Relaxed surfaces of Sn2Al3Nb15 (P-4m2)

Miller indices refer to the conventional cell with roughly a = 5.2 Å, c = 26.2 Å. A slab's termination, or an adsorbate's site, needn't be the most stable one. Unless it was free, the lattice is the bulk crystal's, which may come from another functional.

A (001) slab (12 Al, 60 Nb and 8 Sn atoms), relaxed in r2SCAN with the first 50 atoms held:
80
Lattice="7.4074 0 0 0 7.4074 0 0 0 40.9131" pbc="T T F"
Nb 0 0 12.788
Nb 3.704 3.704 12.788
Sn 5.556 1.852 14.104
Sn 1.852 5.556 14.104
Nb 2.744 0.959 14.157
Nb 0.959 2.744 14.157
Nb 6.448 4.663 14.157
Nb 4.663 6.448 14.157
Nb 0 0 15.484
Nb 3.704 3.704 15.484
Al 1.852 1.852 16.718
Al 5.556 5.556 16.718
Nb 4.6 0.897 16.785
Nb 6.511 2.807 16.785
Nb 0.897 4.6 16.785
Nb 2.807 6.511 16.785
Nb 0 0 18.045
Nb 3.704 3.704 18.045
Nb 2.806 0.898 19.299
Al 5.556 1.852 19.326
Nb 0.898 2.806 19.299
Nb 6.509 4.602 19.299
Al 1.852 5.556 19.326
Nb 4.602 6.509 19.299
Nb 0 0 20.587
Nb 3.704 3.704 20.587
Nb 4.61 0.906 21.879
Al 1.852 1.852 21.87
Nb 6.502 2.798 21.879
Nb 0.906 4.61 21.879
Al 5.556 5.556 21.87
Nb 2.798 6.502 21.879
Nb 0 0 23.156
Nb 3.704 3.704 23.156
Nb 2.798 0.906 24.432
Al 5.556 1.852 24.441
Nb 0.906 2.798 24.432
Nb 6.502 4.61 24.432
Al 1.852 5.556 24.441
Nb 4.61 6.502 24.432
Nb 0 0 25.724
Nb 3.704 3.704 25.724
Nb 4.602 0.898 27.013
Al 1.852 1.852 26.985
Nb 6.509 2.806 27.013
Nb 0.898 4.602 27.013
Al 5.556 5.556 26.985
Nb 2.806 6.509 27.013
Nb 0 0 28.266
Nb 3.704 3.704 28.266
Nb 0 0 7.59
Sn 5.491 1.916 8.58
Sn 1.916 5.491 8.58
Nb 2.681 0.908 8.93
Nb 0.908 2.681 8.93
Nb 6.5 4.726 8.93
Nb 4.726 6.5 8.93
Nb 3.704 3.704 9.973
Nb 0 0 10.083
Nb 4.639 0.94 11.384
Nb 6.468 2.769 11.384
Nb 0.94 4.639 11.384
Nb 2.769 6.468 11.384
Sn 1.868 1.868 11.528
Sn 5.54 5.54 11.528
Al 5.577 1.831 29.507
Al 1.831 5.577 29.507
Nb 2.794 0.897 29.582
Nb 0.897 2.794 29.582
Nb 6.511 4.614 29.582
Nb 4.614 6.511 29.582
Nb 3.704 3.704 30.874
Nb 0 0 30.95
Nb 4.611 1.028 31.99
Nb 6.379 2.796 31.99
Nb 1.028 4.611 31.99
Nb 2.796 6.379 31.99
Sn 1.782 1.782 32.384
Sn 5.626 5.626 32.384
Nb 3.704 3.704 33.338

A (001) slab (6 Al, 30 Nb and 4 Sn atoms), relaxed in r2SCAN with the first 24 atoms held:
40
Lattice="5.2378 0 0 0 5.2378 0 0 0 39.5976" pbc="T T F"
Nb 0 0 12.788
Sn 2.619 0 14.104
Nb 1.262 2.619 14.157
Nb 3.976 2.619 14.157
Nb 0 0 15.484
Al 0 2.619 16.718
Nb 2.619 1.351 16.785
Nb 2.619 3.887 16.785
Nb 0 0 18.045
Al 2.619 0 19.326
Nb 1.349 2.619 19.299
Nb 3.889 2.619 19.299
Nb 0 0 20.587
Nb 2.619 1.338 21.879
Al 0 2.619 21.87
Nb 2.619 3.9 21.879
Nb 0 0 23.156
Al 2.619 0 24.441
Nb 1.338 2.619 24.432
Nb 3.9 2.619 24.432
Nb 0 0 25.724
Nb 2.619 1.349 27.013
Al 0 2.619 26.985
Nb 2.619 3.889 27.013
Nb 0 0 7.559
Sn 2.619 0 8.668
Nb 1.248 2.619 8.853
Nb 3.99 2.619 8.853
Nb 0 0 10.044
Nb 2.619 1.288 11.397
Nb 2.619 3.95 11.397
Sn 0 2.619 11.5
Nb 0 0 28.248
Al 2.619 0 29.483
Nb 1.331 2.619 29.568
Nb 3.907 2.619 29.568
Nb 0 0 30.957
Nb 2.619 1.242 31.945
Nb 2.619 3.995 31.945
Sn 0 2.619 32.325

A (101) slab (12 Al, 60 Nb and 8 Sn atoms), relaxed in r2SCAN with the first 31 atoms held:
80
Lattice="5.2378 0 0 0 26.6529 0 0 0 24.7907" pbc="T T F"
Nb 1.349 16.079 10.455
Nb 3.889 16.079 10.455
Nb 2.619 24.073 10.686
Nb 0 4.26 10.757
Al 2.619 5.471 11
Al 0 18.609 10.962
Nb 2.619 13.297 11.204
Nb 0 6.772 11.261
Nb 1.262 21.121 11.466
Nb 3.976 21.121 11.466
Nb 2.619 2.711 11.734
Nb 0 9.264 11.76
Al 2.619 10.522 12.012
Sn 0 23.775 11.998
Nb 2.619 18.294 12.192
Nb 0 11.782 12.265
Nb 1.275 26.409 12.526
Nb 3.963 26.409 12.526
Nb 2.619 7.735 12.83
Nb 0 14.301 12.77
Al 2.619 15.537 13.018
Sn 0 2.392 13.054
Nb 0 16.793 13.269
Nb 2.619 23.544 13.322
Nb 1.351 5.022 13.581
Nb 3.887 5.022 13.581
Nb 2.619 12.771 13.828
Nb 0 19.305 13.773
Sn 2.619 20.658 14.044
Al 0 7.513 14.08
Nb 0 21.948 14.302
Nb 1.359 0.919 7.638
Nb 3.878 0.919 7.638
Sn 0 3.567 7.754
Nb 2.619 8.964 7.83
Nb 0 15.325 7.871
Al 2.619 16.597 7.943
Nb 2.619 24.839 8.238
Nb 0 17.73 8.323
Nb 1.367 6.108 8.585
Nb 3.871 6.108 8.585
Sn 2.619 21.758 8.686
Nb 2.619 13.922 8.756
Nb 0 20.374 8.868
Nb 2.619 3.257 9.037
Al 0 8.566 8.985
Nb 0 23.049 9.227
Nb 1.359 10.993 9.547
Nb 3.879 10.993 9.547
Nb 2.619 18.919 9.571
Nb 0 25.594 9.586
Al 0 13.566 10.008
Sn 2.619 0.339 10.095
Nb 0 1.668 10.148
Nb 2.619 8.266 10.189
Nb 2.619 2.109 14.382
Nb 1.318 9.997 14.582
Nb 3.92 9.997 14.582
Nb 0 24.506 14.826
Nb 2.619 17.779 14.859
Al 0 12.515 15.012
Sn 2.619 25.809 15.25
Nb 0 0.623 15.287
Nb 2.619 7.156 15.449
Nb 1.356 15.081 15.49
Nb 3.882 15.081 15.49
Nb 0 3.096 15.86
Nb 2.619 22.742 15.987
Al 2.619 4.377 16.096
Al 0 17.532 16.051
Nb 0 5.742 16.208
Nb 2.619 12.182 16.282
Nb 1.362 19.995 16.525
Nb 3.875 19.995 16.525
Nb 0 8.315 16.736
Nb 2.619 1.697 16.788
Al 2.619 9.499 17.069
Nb 0 10.773 17.136
Nb 2.619 17.086 17.215
Sn 0 22.558 17.165

A (102) slab (18 Al, 90 Nb and 12 Sn atoms), relaxed in r2SCAN with the first 57 atoms held:
120
Lattice="5.2378 0 0 0 28.1546 0 0 0 30.4353" pbc="T T F"
Al 2.619 2.256 11.864
Nb 2.619 27.563 12.082
Al 0 10.398 12.306
Nb 0 17.301 12.252
Nb 1.275 24.513 12.322
Nb 3.963 24.513 12.322
Nb 0 3.487 12.358
Nb 2.619 21.551 12.582
Sn 2.619 18.582 12.765
Nb 2.619 15.59 13.021
Nb 0 5.847 13.303
Nb 1.349 12.785 13.263
Nb 3.889 12.785 13.263
Nb 0 19.803 13.255
Sn 0 27.009 13.322
Nb 2.619 9.913 13.492
Al 2.619 7.038 13.781
Nb 2.619 4.149 14.076
Al 0 15.18 14.223
Nb 1.351 1.343 14.32
Nb 3.887 1.343 14.32
Nb 0 8.231 14.259
Nb 0 22.308 14.259
Nb 2.619 26.553 14.601
Sn 2.619 23.571 14.765
Nb 2.619 20.603 14.949
Nb 0 10.615 15.215
Nb 1.262 17.558 15.176
Nb 3.976 17.558 15.176
Al 0 3.702 15.265
Nb 0 24.813 15.263
Nb 2.619 14.646 15.375
Al 2.619 11.785 15.684
Nb 2.619 8.917 15.976
Nb 1.338 6.072 16.215
Nb 3.9 6.072 16.215
Nb 0 12.974 16.16
Sn 0 20.071 16.184
Nb 0 27.315 16.266
Nb 2.619 3.204 16.433
Al 2.619 0.307 16.726
Nb 2.619 25.614 16.944
Nb 0 15.352 17.113
Nb 0 1.538 17.219
Al 0 8.449 17.168
Nb 1.275 22.565 17.183
Nb 3.963 22.565 17.183
Nb 2.619 19.602 17.444
Sn 2.619 16.633 17.627
Nb 2.619 13.641 17.883
Nb 1.349 10.836 18.125
Nb 3.889 10.836 18.125
Nb 0 17.854 18.116
Nb 0 3.898 18.165
Sn 0 25.06 18.184
Nb 2.619 7.964 18.354
Al 2.619 5.089 18.643
Sn 2.619 20.577 7.632
Nb 0 19.202 7.689
Nb 2.619 23.418 7.789
Nb 2.619 17.669 8.248
Nb 0 21.757 8.464
Nb 1.412 14.679 8.614
Nb 3.825 14.679 8.614
Nb 0 7.716 8.665
Nb 2.619 12.034 8.747
Al 2.619 8.99 8.92
Nb 2.619 6.206 9.292
Al 0 17.095 9.431
Nb 0 10.039 9.499
Nb 0 24.148 9.459
Nb 1.398 3.219 9.614
Nb 3.839 3.219 9.614
Sn 2.619 25.581 9.745
Nb 2.619 0.575 9.764
Nb 2.619 22.514 10.054
Nb 1.285 19.522 10.234
Nb 3.953 19.522 10.234
Nb 0 12.54 10.279
Al 0 5.615 10.452
Nb 2.619 16.577 10.501
Nb 0 26.729 10.484
Al 2.619 13.698 10.928
Nb 2.619 10.879 11.037
Nb 0 1.07 11.257
Nb 1.322 7.994 11.311
Nb 3.916 7.994 11.311
Nb 0 14.934 11.311
Sn 0 21.988 11.365
Nb 2.619 5.109 11.539
Nb 2.619 2.225 19.001
Al 0 13.221 19.013
Nb 0 6.331 19.065
Nb 0 20.273 19.178
Nb 1.336 27.515 19.225
Nb 3.901 27.515 19.225
Sn 2.619 21.575 19.536
Nb 2.619 24.537 19.466
Nb 0 8.733 20.046
Nb 1.359 15.602 19.966
Nb 3.879 15.602 19.966
Nb 2.619 18.509 20.001
Al 0 1.739 20.091
Nb 0 22.842 20.097
Nb 2.619 12.609 20.178
Al 2.619 9.807 20.521
Nb 2.619 6.848 20.805
Nb 0 11.075 20.792
Nb 1.372 4.159 20.92
Nb 3.866 4.159 20.92
Nb 0 25.286 21.127
Nb 2.619 1.066 21.228
Sn 0 17.972 21.198
Al 2.619 26.387 21.547
Al 0 6.467 21.809
Nb 0 27.69 21.833
Nb 1.345 20.56 21.879
Nb 3.892 20.56 21.879
Nb 2.619 23.334 21.858
Sn 0 22.924 23.017
